Relaxed structures from a DFT study of self-trapped holes (a peroxide at charge +2) in amorphous In-Zn oxide (In:Zn = 1:2)

They can include metastable forms and reference structures, such as a clean host or a free molecule. Learned potentials proposed many of the starting structures, and made any amorphous part.

A periodic cell (In24O84Zn48), relaxed in r2SCAN:
156
Lattice="12.4378 0 0 0 12.4378 0 0 0 12.4378" pbc="T T T"
O 12.317 2.136 0.1
In 11.687 8.195 0.199
Zn 1.718 10.006 0.216
In 12.242 12.416 0.185
O 1.986 0.298 0.398
In 2.107 2.392 0.376
O 10.126 12.302 0.45
O 6.557 0.857 0.663
Zn 10.391 5.468 0.918
O 4.685 10.764 0.928
Zn 8.482 1.502 0.981
O 7.768 10.019 0.973
Zn 5.915 2.969 1.426
O 8.591 4.704 1.41
Zn 6.516 11.48 1.352
O 3.804 3.026 1.518
O 9.981 7.478 1.516
O 1.69 5.718 1.624
Zn 3.238 11.938 1.629
Zn 11.725 2.6 1.905
In 3.804 5.32 1.941
Zn 7.179 5.928 1.919
Zn 1.948 7.703 1.931
O 2.209 10.176 2.081
O 3.925 7.506 2.25
O 0.113 8.343 2.179
O 10.079 1.738 2.312
Zn 4.054 9.453 2.276
O 12.239 11.949 2.324
O 11.26 4.467 2.356
O 7.482 2.441 2.52
O 1.207 2.577 2.541
O 5.722 4.785 2.46
Zn 10.257 12.24 2.481
In 8.575 8.946 2.566
Zn 0.376 10.165 2.904
In 9.18 3.596 3.104
Zn 11.127 7.307 3.14
O 7.158 7.499 3.105
Zn 1.078 0.656 3.173
O 6.223 11.982 3.225
In 0.751 4.799 3.317
O 3.108 0.392 3.375
O 9.313 10.839 3.353
In 3.268 2.598 3.616
Zn 6.603 1.404 3.818
O 2.874 4.696 3.84
Zn 5.337 7.721 3.765
O 9.694 8.005 4.228
O 4.642 9.579 4.189
Zn 4.648 11.555 4.215
O 5.237 2.676 4.438
Zn 6.064 4.511 4.44
O 8.077 4.943 4.426
O 12.291 6.452 4.376
Zn 7.558 11.402 4.512
O 12.105 9.84 4.735
Zn 8.193 6.883 4.84
O 9.982 2.797 4.908
O 0.545 0.704 5.026
O 5.259 6.293 5.07
O 2.536 7.729 5.135
O 0.324 3.967 5.237
Zn 0.68 8.178 5.154
O 7.797 9.692 5.223
In 9.987 9.864 5.205
Zn 11.796 2.236 5.329
Zn 3.326 5.959 5.278
O 7.383 0.664 5.469
Zn 9.237 1.186 5.638
Zn 2.434 0.21 5.691
O 2.815 2.197 5.752
Zn 12.244 11.545 5.758
O 10.224 11.975 5.938
O 4.401 12.266 5.964
Zn 4.774 1.87 6.118
Zn 8.453 3.938 6.075
In 3.639 9.203 6.075
O 2.086 10.706 6.054
In 11.721 5.56 6.282
O 6.52 4.227 6.684
Zn 6.076 6.156 6.845
O 7.812 7.168 6.786
In 1.641 3.534 6.875
O 0.061 7.469 6.887
O 2.92 5.274 7.04
O 9.929 4.893 7.091
In 7.566 9.323 7.195
O 8.604 2.331 7.281
O 11.964 2.325 7.289
O 9.921 9.488 7.325
O 5.298 9.724 7.442
Zn 7.236 0.91 7.572
Zn 1.625 6.697 7.848
O 12.237 11.585 7.767
O 5.176 1.462 7.935
O 7.829 11.516 7.928
O 0.456 4.985 8.007
In 4.648 11.748 8.015
Zn 11.399 8.401 8.123
O 2.746 8.612 8.052
In 1.538 10.4 8.057
In 10.006 11.599 8.054
Zn 8.735 6.099 8.212
In 10.267 3.106 8.301
O 5.395 6.605 8.548
In 6.526 3.519 8.636
O 2.664 12.087 8.647
In 0.212 0.988 8.737
O 1.795 2.461 8.756
Zn 3.837 5.564 8.784
Zn 5.471 8.419 9.021
Zn 3.655 2.126 9.149
O 10.202 7.136 9.069
O 10.393 1.072 9.205
O 7.43 9.029 9.309
O 4.575 3.873 9.405
O 8.088 4.654 9.421
O 0.401 9.138 9.372
O 7.146 1.74 9.588
Zn 0.895 4.009 9.687
Zn 9.338 8.754 9.725
Zn 7.179 10.941 9.699
O 2.272 6.368 9.803
O 10.115 10.619 9.927
O 11.344 3.879 9.993
O 5.338 11.553 10.058
In 2.461 8.439 10.215
Zn 10.93 5.834 10.31
Zn 12.011 10.585 10.342
Zn 8.849 1.128 10.383
O 0.444 12.387 10.534
Zn 2.512 12.374 10.711
O 4.617 8.498 10.788
O 3.808 1.466 11.011
O 2.656 10.432 11.029
O 7.883 12.025 11.079
In 5.919 1.05 11.154
O 2.007 3.877 11.337
Zn 4.318 3.991 11.34
Zn 10.895 2.829 11.513
Zn 4.594 10.36 11.452
In 7.899 4.406 11.622
O 9.519 5.695 11.611
O 9.775 8.709 11.657
O 9.054 2.53 11.8
Zn 5.23 7.039 11.835
O 6.09 3.356 11.912
In 1.725 5.899 11.906
O 12.059 6.263 11.885
In 9.201 10.719 11.998
O 3.93 5.683 12.248
O 1.729 8.039 12.248
Zn 8.613 7.34 12.251
O 12.214 10.236 12.293
O 6.932 6.49 12.395

A periodic cell (In24O84Zn48), relaxed in r2SCAN:
156
Lattice="12.4378 0 0 0 12.4378 0 0 0 12.4378" pbc="T T T"
O 12.254 2.131 0.144
In 12.27 12.383 0.144
In 11.575 8.253 0.185
Zn 1.791 9.966 0.172
O 2.001 0.441 0.443
O 10.162 12.269 0.374
In 1.948 2.553 0.481
O 6.582 0.725 0.63
O 4.685 10.744 0.921
Zn 8.442 1.417 0.95
Zn 10.299 5.452 1.141
O 7.737 10.095 1.063
Zn 5.904 2.973 1.404
O 3.761 3.048 1.499
O 8.527 4.627 1.456
O 1.643 5.673 1.488
O 9.997 7.442 1.535
Zn 6.435 11.466 1.595
Zn 3.258 11.963 1.597
Zn 7.152 5.947 1.84
Zn 1.939 7.656 1.777
In 3.753 5.302 1.87
Zn 11.66 2.531 1.972
O 2.209 10.239 2.048
O 0.15 8.369 2.074
Zn 4.013 9.397 2.2
O 10.005 1.643 2.289
O 5.699 4.805 2.331
O 3.865 7.435 2.279
O 12.305 11.998 2.284
O 11.227 4.405 2.441
Zn 10.288 12.17 2.41
O 7.394 2.332 2.512
O 1.168 2.614 2.585
In 8.554 8.954 2.62
Zn 0.37 10.184 2.883
In 9.083 3.453 3.126
O 7.195 7.433 3.101
O 9.925 10.459 3.064
Zn 1.138 0.631 3.21
Zn 11.217 7.437 3.174
In 0.752 4.817 3.277
O 3.125 0.422 3.367
O 5.976 11.912 3.438
In 3.264 2.61 3.646
Zn 5.354 7.671 3.733
Zn 6.469 1.311 3.819
O 2.859 4.742 3.819
O 4.569 9.445 4.079
Zn 6.046 4.54 4.271
O 0.016 6.537 4.343
O 9.737 7.916 4.291
Zn 4.247 11.466 4.317
O 5.225 2.756 4.372
O 8.021 4.79 4.462
Zn 8.323 6.693 4.761
O 12.236 9.837 4.771
O 9.932 2.694 4.881
O 0.565 0.811 5.041
O 5.27 6.211 5.021
O 7.871 9.795 5.109
In 10.034 9.893 5.108
O 0.324 3.993 5.219
Zn 0.815 8.217 5.24
Zn 11.739 2.281 5.316
Zn 3.347 5.949 5.304
Zn 6.827 11.369 5.258
O 7.212 0.812 5.564
Zn 9.111 1.112 5.628
Zn 12.17 11.652 5.628
O 2.951 2.235 5.808
O 2.314 10.881 5.769
O 10.195 11.966 5.828
O 2.582 7.701 5.872
Zn 2.327 0.413 6.027
Zn 8.369 3.832 6.13
In 4.023 9.22 6.15
In 11.731 5.58 6.232
O 5.04 11.175 6.191
Zn 4.979 2.571 6.295
O 7.995 6.902 6.709
O 6.339 4.027 6.766
Zn 6.076 6.271 6.807
In 1.607 3.498 6.886
O 0.052 7.445 6.892
O 9.982 4.809 7.021
O 3.019 5.119 7.033
In 7.746 9.02 7.04
O 5.694 8.382 7.122
O 9.952 9.452 7.235
O 8.667 2.281 7.29
O 12.035 2.314 7.269
Zn 7.107 1.016 7.633
Zn 1.652 6.586 7.729
In 1.539 10.479 7.696
O 12.176 11.579 7.652
O 5.018 1.308 7.773
O 7.853 11.574 7.796
O 0.469 4.986 8.001
In 9.988 11.59 8.001
Zn 11.435 8.421 8.11
In 4.414 11.715 8.114
O 2.388 12.422 8.119
Zn 8.908 6.021 8.207
In 10.32 3.069 8.285
O 3.421 9.683 8.259
In 0.316 0.938 8.681
Zn 3.922 5.505 8.745
O 1.792 2.517 8.8
In 6.517 3.853 8.85
O 5.771 6.103 8.774
Zn 3.658 2.065 9.043
O 10.259 7.151 9.088
Zn 5.801 8.039 9.08
O 0.64 9.212 9.137
O 10.445 1.053 9.194
O 7.552 9.007 9.201
O 4.501 3.791 9.441
O 7.065 1.857 9.525
O 8.337 4.603 9.489
Zn 7.174 10.919 9.486
O 2.496 6.643 9.551
Zn 0.85 3.974 9.697
Zn 9.414 8.78 9.726
O 10.231 10.586 9.871
O 11.337 3.877 10.002
O 5.364 11.53 9.988
In 2.687 8.679 10.07
Zn 8.816 1.183 10.242
Zn 12.143 10.562 10.224
Zn 10.989 5.834 10.332
O 0.541 12.388 10.512
O 4.834 8.496 10.712
Zn 2.524 0.062 10.933
O 3.881 1.457 10.93
O 7.889 12.025 10.884
In 5.974 1.006 11.117
O 2.788 10.583 11.051
O 1.944 3.954 11.338
Zn 4.284 3.821 11.371
Zn 10.874 2.787 11.487
O 12.28 6.636 11.534
Zn 4.734 10.349 11.453
In 7.994 4.366 11.684
In 1.848 6.042 11.717
O 9.683 8.763 11.687
O 9.037 2.464 11.782
O 9.684 5.648 11.753
Zn 5.25 6.957 11.753
O 6.138 3.318 11.899
In 9.089 10.762 11.981
O 3.973 5.614 12.16
Zn 8.657 7.295 12.246
O 2.194 8.088 12.177
O 12.317 10.197 12.174
O 6.989 6.429 12.311

A periodic cell (In24O84Zn48, charge +2), relaxed in r2SCAN:
156
Lattice="12.4378 0 0 0 12.4378 0 0 0 12.4378" pbc="T T T"
O 6.923 6.482 0.004
O 12.243 2.129 0.132
In 12.28 12.386 0.141
In 11.588 8.194 0.221
Zn 1.777 9.954 0.158
O 2 0.42 0.341
In 1.974 2.522 0.442
O 10.166 12.292 0.409
O 6.545 0.774 0.692
O 4.725 10.771 0.917
Zn 8.483 1.417 0.977
Zn 10.288 5.401 1.114
O 7.809 10.112 1.19
Zn 5.929 2.846 1.395
O 3.774 2.973 1.494
O 8.532 4.559 1.465
O 1.686 5.694 1.533
Zn 3.243 11.954 1.482
O 10.021 7.387 1.567
Zn 6.476 11.471 1.578
Zn 2.011 7.659 1.721
In 3.769 5.189 1.85
Zn 7.195 5.89 1.908
O 4.165 7.45 1.914
Zn 11.687 2.492 1.975
O 2.253 10.176 2.039
O 0.197 8.317 2.097
Zn 4.07 9.406 2.2
O 5.723 4.714 2.308
O 12.366 11.987 2.289
O 10.054 1.592 2.388
Zn 10.35 12.109 2.435
O 11.21 4.365 2.456
O 7.448 2.272 2.581
O 1.176 2.59 2.576
In 8.618 8.941 2.725
Zn 0.343 10.14 2.85
O 7.283 7.389 3.149
O 10.143 10.344 3.055
O 3.138 0.411 3.238
Zn 1.175 0.615 3.235
In 9.127 3.43 3.151
Zn 11.255 7.342 3.157
In 0.762 4.768 3.281
O 5.992 11.861 3.463
In 3.303 2.556 3.613
Zn 5.41 7.635 3.616
O 2.878 4.673 3.788
Zn 6.501 1.261 3.882
O 4.648 9.396 4.118
Zn 4.212 11.383 4.057
Zn 6.067 4.483 4.228
O 5.262 2.687 4.389
O 0.054 6.487 4.359
O 9.86 7.805 4.391
O 8.043 4.792 4.486
Zn 8.322 6.727 4.829
O 12.384 9.833 4.818
O 5.258 6.202 4.922
O 9.872 2.589 4.998
O 8.023 9.717 5.009
O 0.7 0.782 5.115
In 10.193 9.789 5.127
Zn 6.761 11.138 5.135
O 0.233 3.957 5.217
Zn 0.887 8.149 5.205
Zn 11.746 2.211 5.317
Zn 3.346 5.841 5.278
Zn 9.111 0.887 5.389
O 7.257 0.583 5.593
O 2.672 7.632 5.609
Zn 12.253 11.632 5.637
O 2.962 2.408 5.809
O 2.483 10.487 5.836
O 10.286 11.9 5.808
O 3.515 11.578 5.903
Zn 8.46 3.812 6.075
In 11.687 5.612 6.209
Zn 2.335 0.68 6.3
Zn 4.911 2.626 6.308
In 4.154 8.851 6.28
Zn 6.11 6.074 6.69
O 6.191 4.107 6.767
O 7.826 7.065 6.75
O 5.768 10.162 6.771
In 1.529 3.546 6.889
O 0.13 7.434 6.907
O 2.877 5.172 7.032
O 9.93 4.863 7.052
In 7.784 9.229 7.069
O 12.031 2.248 7.266
O 10.008 9.428 7.25
O 8.419 2.541 7.51
Zn 7.175 0.858 7.596
O 12.261 11.542 7.642
O 5.041 1.192 7.671
In 1.585 10.424 7.848
Zn 1.532 6.495 7.901
O 5.026 7.142 7.899
O 7.99 11.49 7.875
O 0.327 4.929 8.042
In 4.525 11.547 8.039
In 10.096 11.54 8.017
Zn 11.463 8.37 8.134
In 10.344 3.036 8.23
Zn 8.819 6.096 8.213
O 2.433 12.351 8.194
O 3.468 9.566 8.286
Zn 3.981 5.589 8.601
In 0.316 0.914 8.714
In 6.711 3.51 8.724
O 1.823 2.496 8.755
Zn 3.731 2.114 9.004
O 10.407 1.017 9.13
O 10.245 7.133 9.084
O 7.522 8.965 9.201
O 0.644 9.136 9.206
O 4.662 3.916 9.309
Zn 5.842 8.051 9.341
O 7.07 1.622 9.543
O 7.867 4.984 9.551
O 2.495 6.564 9.612
Zn 7.232 10.915 9.57
Zn 0.793 3.896 9.718
Zn 9.414 8.744 9.772
O 10.24 10.541 9.901
O 11.252 3.83 9.996
O 5.389 11.472 9.976
In 2.742 8.587 10.125
Zn 8.857 1.07 10.316
Zn 10.946 5.808 10.34
Zn 12.139 10.481 10.289
O 0.516 12.327 10.501
Zn 2.536 0.029 10.829
O 3.891 1.438 10.835
O 4.841 8.448 10.914
O 2.783 10.544 11.032
O 7.896 11.953 11.023
In 5.94 0.95 11.164
O 1.918 3.909 11.307
Zn 4.396 3.945 11.251
Zn 10.819 2.81 11.544
Zn 4.731 10.357 11.458
O 12.238 6.535 11.591
In 7.883 4.42 11.697
O 9.613 5.628 11.74
In 1.824 5.979 11.728
O 9.68 8.716 11.724
O 8.979 2.466 11.767
O 6.118 3.262 11.879
In 9.149 10.709 12.076
O 3.941 5.582 12.171
O 2.137 8.055 12.169
O 12.289 10.175 12.236
Zn 8.613 7.288 12.323
Zn 5.087 7.15 12.355

A periodic cell (In24O84Zn48, charge +2), relaxed in HSE06:
156
Lattice="12.4378 0 0 0 12.4378 0 0 0 12.4378" pbc="T T T"
O 12.237 2.111 0.132
Zn 1.782 9.93 0.148
In 12.301 12.375 0.133
In 11.575 8.203 0.22
O 2.002 0.44 0.331
O 10.209 12.257 0.381
In 1.95 2.534 0.46
O 6.559 0.762 0.669
O 4.717 10.774 0.916
Zn 8.452 1.456 0.969
Zn 10.269 5.413 1.143
O 7.813 10.119 1.206
Zn 5.918 2.882 1.4
O 3.747 2.985 1.503
O 8.524 4.558 1.473
O 1.674 5.684 1.539
Zn 3.232 11.962 1.48
O 10.024 7.397 1.559
Zn 6.461 11.473 1.585
Zn 1.998 7.642 1.709
In 3.746 5.19 1.856
Zn 7.178 5.894 1.897
O 4.152 7.446 1.92
Zn 11.659 2.495 1.956
O 2.255 10.183 2.028
O 0.192 8.322 2.083
Zn 4.062 9.402 2.195
O 5.697 4.736 2.311
O 12.376 11.992 2.28
O 10.016 1.592 2.356
Zn 10.361 12.105 2.394
O 11.204 4.357 2.464
O 7.419 2.288 2.584
O 1.156 2.595 2.579
In 8.614 8.947 2.731
Zn 0.358 10.143 2.847
In 9.109 3.421 3.147
O 7.277 7.401 3.139
O 10.11 10.362 3.068
O 3.133 0.427 3.236
Zn 1.168 0.629 3.243
Zn 11.257 7.368 3.164
In 0.748 4.76 3.286
O 5.982 11.863 3.475
In 3.295 2.567 3.617
Zn 5.401 7.633 3.618
O 2.86 4.674 3.788
Zn 6.485 1.265 3.887
O 4.626 9.394 4.12
Zn 4.201 11.388 4.061
Zn 6.067 4.484 4.224
O 5.244 2.694 4.389
O 0.033 6.469 4.361
O 9.839 7.83 4.364
O 8.046 4.784 4.485
Zn 8.316 6.731 4.814
O 12.376 9.819 4.806
O 5.257 6.199 4.923
O 9.878 2.579 4.978
O 8.021 9.727 5.026
O 0.696 0.77 5.125
In 10.186 9.799 5.119
Zn 6.766 11.151 5.146
O 0.249 3.955 5.231
Zn 0.875 8.13 5.218
Zn 11.756 2.216 5.335
Zn 3.346 5.847 5.283
Zn 9.129 0.875 5.39
O 7.273 0.597 5.583
O 2.671 7.638 5.634
Zn 12.266 11.609 5.646
O 2.958 2.41 5.813
O 10.301 11.893 5.821
O 2.481 10.496 5.876
O 3.49 11.56 5.906
Zn 8.494 3.807 6.069
In 11.707 5.59 6.221
Zn 2.339 0.681 6.303
Zn 4.911 2.629 6.31
In 4.14 8.871 6.281
Zn 6.114 6.075 6.687
O 7.832 7.063 6.744
O 6.188 4.104 6.788
O 5.76 10.161 6.777
In 1.541 3.543 6.898
O 0.118 7.406 6.911
O 2.881 5.161 7.034
O 9.953 4.856 7.054
In 7.792 9.223 7.06
O 10.01 9.427 7.231
O 12.031 2.251 7.281
O 8.432 2.551 7.52
Zn 7.184 0.866 7.589
O 5.05 1.181 7.665
O 12.281 11.545 7.651
Zn 1.541 6.488 7.901
O 5.031 7.131 7.904
In 1.607 10.446 7.888
O 8.008 11.502 7.862
O 0.345 4.918 8.039
In 4.534 11.547 8.042
In 10.107 11.529 8.011
Zn 11.464 8.37 8.126
In 10.348 3.031 8.234
Zn 8.833 6.093 8.208
O 2.46 12.352 8.205
O 3.478 9.568 8.294
Zn 3.982 5.584 8.601
In 0.306 0.911 8.715
In 6.721 3.512 8.726
O 1.821 2.481 8.752
Zn 3.739 2.108 9.016
O 10.414 1.014 9.123
O 10.243 7.14 9.091
O 7.522 8.969 9.175
O 0.66 9.139 9.195
O 4.675 3.914 9.32
Zn 5.839 8.065 9.331
O 7.068 1.631 9.549
Zn 7.242 10.921 9.546
O 7.873 4.975 9.553
O 2.496 6.567 9.617
Zn 0.79 3.881 9.715
Zn 9.406 8.75 9.773
O 10.255 10.526 9.87
O 11.244 3.833 9.985
O 5.401 11.464 9.969
In 2.752 8.579 10.125
Zn 8.857 1.064 10.311
Zn 12.141 10.477 10.287
Zn 10.947 5.818 10.356
O 0.521 12.328 10.492
Zn 2.541 0.025 10.829
O 3.919 1.417 10.83
O 4.842 8.441 10.909
O 2.784 10.533 11.024
O 7.913 11.937 11.008
In 5.95 0.939 11.155
O 1.862 3.915 11.334
Zn 4.447 3.965 11.258
Zn 10.83 2.792 11.522
Zn 4.728 10.35 11.453
O 12.245 6.566 11.59
In 7.903 4.422 11.692
In 1.817 5.977 11.729
O 9.669 8.735 11.726
O 8.987 2.47 11.755
O 9.617 5.625 11.754
O 6.147 3.276 11.895
In 9.133 10.711 12.092
O 3.926 5.572 12.181
O 2.165 8.038 12.163
O 12.303 10.16 12.227
Zn 8.622 7.285 12.327
O 6.924 6.486 12.436
Zn 5.078 7.14 12.354

A periodic cell (In24O84Zn48), relaxed in HSE06:
156
Lattice="12.4378 0 0 0 12.4378 0 0 0 12.4378" pbc="T T T"
O 12.251 2.115 0.133
In 12.29 12.372 0.137
In 11.566 8.257 0.183
Zn 1.793 9.944 0.16
O 2.006 0.458 0.435
O 10.204 12.236 0.353
In 1.928 2.562 0.496
O 6.602 0.699 0.602
Zn 8.415 1.454 0.939
O 4.686 10.737 0.918
O 7.755 10.088 1.058
Zn 10.278 5.463 1.165
Zn 5.893 3.023 1.417
O 3.738 3.062 1.506
O 8.518 4.625 1.471
O 1.633 5.67 1.499
O 9.998 7.457 1.533
Zn 6.436 11.455 1.587
Zn 3.255 11.963 1.586
Zn 7.14 5.954 1.837
Zn 1.93 7.646 1.765
Zn 11.633 2.539 1.94
In 3.731 5.306 1.882
O 2.21 10.239 2.035
O 0.144 8.372 2.061
Zn 4.002 9.395 2.204
O 9.976 1.644 2.261
O 5.675 4.834 2.343
O 3.857 7.433 2.282
O 12.315 11.997 2.27
O 11.228 4.4 2.439
Zn 10.298 12.165 2.376
O 7.37 2.346 2.508
O 1.154 2.612 2.582
In 8.569 8.951 2.606
Zn 0.373 10.184 2.874
In 9.069 3.437 3.129
O 7.198 7.449 3.099
O 9.883 10.48 3.082
Zn 1.138 0.637 3.206
Zn 11.221 7.465 3.188
In 0.737 4.809 3.282
O 3.13 0.426 3.362
O 5.999 11.91 3.438
In 3.255 2.614 3.65
Zn 5.351 7.671 3.735
Zn 6.468 1.314 3.823
O 2.839 4.736 3.819
O 4.558 9.448 4.083
Zn 6.045 4.538 4.273
O 12.436 6.519 4.346
O 9.722 7.937 4.281
Zn 4.274 11.469 4.296
O 5.21 2.757 4.367
O 8.025 4.78 4.463
Zn 8.321 6.692 4.747
O 12.222 9.818 4.755
O 9.938 2.672 4.863
O 0.562 0.789 5.034
O 5.262 6.207 5.022
In 10.019 9.91 5.107
O 0.328 3.988 5.224
O 7.873 9.815 5.154
Zn 11.75 2.272 5.31
Zn 3.338 5.952 5.308
Zn 0.809 8.205 5.252
Zn 6.822 11.385 5.285
O 7.22 0.832 5.566
Zn 9.121 1.103 5.647
Zn 12.194 11.619 5.64
O 2.941 2.233 5.804
O 2.278 10.871 5.804
O 10.217 11.96 5.846
O 2.59 7.714 5.864
Zn 2.315 0.409 6.032
Zn 8.375 3.833 6.139
In 11.743 5.562 6.233
In 4.014 9.235 6.151
O 5.014 11.191 6.192
Zn 4.98 2.563 6.291
O 7.998 6.885 6.703
O 6.346 4.008 6.781
Zn 6.072 6.281 6.801
In 1.609 3.489 6.887
O 0.051 7.417 6.894
O 9.999 4.804 7.031
O 3.003 5.115 7.034
In 7.76 8.983 7.033
O 5.697 8.401 7.098
O 9.956 9.447 7.226
O 8.696 2.291 7.303
O 12.061 2.291 7.263
Zn 7.12 1.044 7.641
Zn 1.641 6.568 7.743
In 1.56 10.491 7.735
O 12.194 11.577 7.668
O 5.02 1.307 7.775
O 7.889 11.628 7.807
O 0.468 4.961 7.993
In 10.006 11.582 8
Zn 11.439 8.413 8.1
In 4.42 11.722 8.117
O 2.406 12.422 8.136
Zn 8.919 6.015 8.216
In 10.367 3.056 8.258
O 3.436 9.685 8.267
In 0.326 0.928 8.685
Zn 3.907 5.5 8.746
O 5.74 6.118 8.748
O 1.793 2.509 8.799
In 6.504 3.868 8.855
Zn 3.667 2.071 9.056
O 10.26 7.158 9.097
Zn 5.79 8.052 9.058
O 0.657 9.209 9.133
O 10.469 1.07 9.204
O 7.552 9.014 9.173
O 7.056 1.878 9.537
O 4.504 3.8 9.462
O 8.276 4.653 9.52
Zn 7.192 10.93 9.462
O 2.486 6.644 9.561
Zn 0.845 3.955 9.699
Zn 9.408 8.788 9.723
O 10.244 10.579 9.851
O 11.326 3.88 9.987
O 5.379 11.524 9.976
In 2.696 8.67 10.07
Zn 8.812 1.188 10.226
Zn 12.148 10.556 10.222
Zn 10.983 5.839 10.353
O 0.55 12.383 10.511
O 4.834 8.485 10.706
Zn 2.532 0.055 10.935
O 3.907 1.435 10.923
O 7.911 12.017 10.871
O 2.794 10.57 11.046
In 5.984 0.997 11.11
Zn 10.879 2.747 11.447
Zn 4.305 3.829 11.391
O 1.917 3.956 11.358
Zn 4.736 10.341 11.443
O 12.281 6.644 11.55
In 8 4.372 11.687
In 1.841 6.037 11.727
O 9.681 8.776 11.684
O 9.037 2.474 11.769
O 9.678 5.648 11.769
Zn 5.24 6.957 11.771
O 6.152 3.334 11.921
In 9.089 10.767 11.981
O 3.959 5.612 12.177
Zn 8.662 7.298 12.24
O 2.211 8.072 12.17
O 12.328 10.182 12.167
O 6.986 6.445 12.322

A periodic cell (In24O84Zn48, charge +1, net moment 1 μB), relaxed in r2SCAN:
156
Lattice="12.4378 0 0 0 12.4378 0 0 0 12.4378" pbc="T T T"
O 12.253 2.13 0.12
Zn 1.77 9.935 0.09
In 12.267 12.39 0.125
In 11.569 8.192 0.218
O 1.981 0.409 0.323
In 1.991 2.508 0.436
O 10.154 12.295 0.392
O 6.556 0.793 0.692
O 4.721 10.82 0.881
Zn 8.483 1.437 0.977
Zn 10.286 5.433 1.118
O 7.768 10.073 1.135
Zn 5.931 2.857 1.414
O 3.774 2.982 1.503
O 8.535 4.585 1.468
Zn 3.215 11.951 1.466
O 1.694 5.711 1.557
O 10.003 7.41 1.572
Zn 6.491 11.48 1.554
Zn 2.023 7.683 1.725
In 3.768 5.193 1.877
Zn 7.178 5.896 1.911
O 4.166 7.465 1.927
Zn 11.699 2.522 1.956
O 2.238 10.166 1.978
O 0.19 8.304 2.073
Zn 4.079 9.439 2.14
O 5.72 4.716 2.338
O 12.348 11.989 2.269
O 10.067 1.62 2.362
O 11.216 4.386 2.45
Zn 10.333 12.138 2.424
O 7.468 2.301 2.579
O 1.177 2.6 2.57
In 8.575 8.942 2.712
Zn 0.337 10.142 2.781
O 10.037 10.397 3.04
O 7.24 7.398 3.148
O 3.11 0.441 3.202
Zn 1.136 0.631 3.233
In 9.149 3.451 3.15
Zn 11.252 7.39 3.185
In 0.764 4.79 3.296
O 6.078 11.895 3.436
In 3.29 2.571 3.629
Zn 5.373 7.662 3.671
O 2.883 4.683 3.819
Zn 6.557 1.287 3.894
O 4.679 9.501 4.005
Zn 4.285 11.556 4.043
Zn 6.07 4.476 4.267
O 5.259 2.672 4.383
O 0.043 6.498 4.373
O 9.813 7.828 4.366
O 8.056 4.793 4.483
O 12.237 9.748 4.676
Zn 8.294 6.733 4.823
O 5.291 6.201 4.95
O 9.891 2.584 4.989
O 7.983 9.711 5.014
O 0.687 0.73 5.112
In 10.115 9.825 5.117
O 0.247 3.937 5.211
Zn 0.918 8.216 5.222
Zn 6.745 11.155 5.173
Zn 11.764 2.171 5.322
Zn 3.372 5.895 5.303
Zn 9.141 0.879 5.409
O 2.75 7.714 5.374
O 7.28 0.596 5.605
Zn 12.351 11.501 5.666
O 2.954 2.333 5.816
O 10.33 11.898 5.809
O 1.818 10.354 5.874
O 3.804 11.603 5.911
In 3.9 9.289 6.015
Zn 8.469 3.808 6.07
Zn 2.411 0.496 6.178
In 11.714 5.604 6.205
Zn 4.914 2.569 6.304
O 6.192 4.077 6.738
Zn 6.076 6.085 6.739
O 7.828 7.049 6.75
O 5.793 10.11 6.76
In 1.553 3.512 6.877
O 0.183 7.435 6.907
O 9.948 4.863 7.04
O 2.861 5.2 7.036
In 7.741 9.192 7.077
O 12.034 2.252 7.266
O 9.99 9.425 7.255
O 8.437 2.538 7.501
Zn 7.193 0.878 7.616
O 5.095 1.222 7.722
O 12.225 11.543 7.701
Zn 1.512 6.472 7.95
O 7.99 11.508 7.878
O 0.329 4.901 8.03
In 1.56 10.432 7.977
In 4.56 11.554 7.985
In 10.092 11.552 8.016
Zn 11.473 8.371 8.103
In 10.35 3.046 8.236
Zn 8.825 6.085 8.201
O 3.452 9.53 8.208
O 2.454 12.353 8.203
O 5.232 6.805 8.271
In 0.336 0.915 8.694
In 6.696 3.522 8.707
Zn 3.932 5.48 8.681
O 1.828 2.5 8.77
Zn 3.724 2.05 9.019
O 10.411 1.039 9.149
O 10.262 7.125 9.067
O 7.558 8.975 9.233
O 4.654 3.817 9.347
O 0.606 9.094 9.264
O 7.933 4.928 9.545
Zn 5.994 7.918 9.514
O 7.097 1.656 9.57
O 2.463 6.525 9.649
Zn 7.231 10.916 9.565
Zn 0.796 3.892 9.722
Zn 9.452 8.749 9.75
O 10.212 10.568 9.918
O 5.389 11.488 9.942
O 11.259 3.848 10.002
In 2.823 8.544 10.093
Zn 8.862 1.076 10.328
Zn 10.942 5.817 10.347
Zn 12.107 10.479 10.294
O 0.512 12.319 10.491
Zn 2.53 0.012 10.808
O 3.886 1.413 10.876
O 4.868 8.469 10.963
O 2.783 10.52 10.969
O 7.877 11.963 11.026
In 5.947 0.959 11.161
O 1.908 3.911 11.322
Zn 4.415 3.95 11.278
Zn 4.736 10.388 11.427
Zn 10.829 2.809 11.534
O 12.227 6.516 11.627
In 7.898 4.421 11.695
O 9.605 5.656 11.743
O 9.682 8.714 11.709
O 8.993 2.48 11.779
In 1.817 5.976 11.756
O 6.132 3.275 11.906
In 9.137 10.708 12.06
O 3.941 5.58 12.194
O 2.174 8.044 12.158
O 12.276 10.175 12.243
Zn 8.597 7.307 12.331
O 6.908 6.493 12.435
Zn 5.063 7.168 12.412
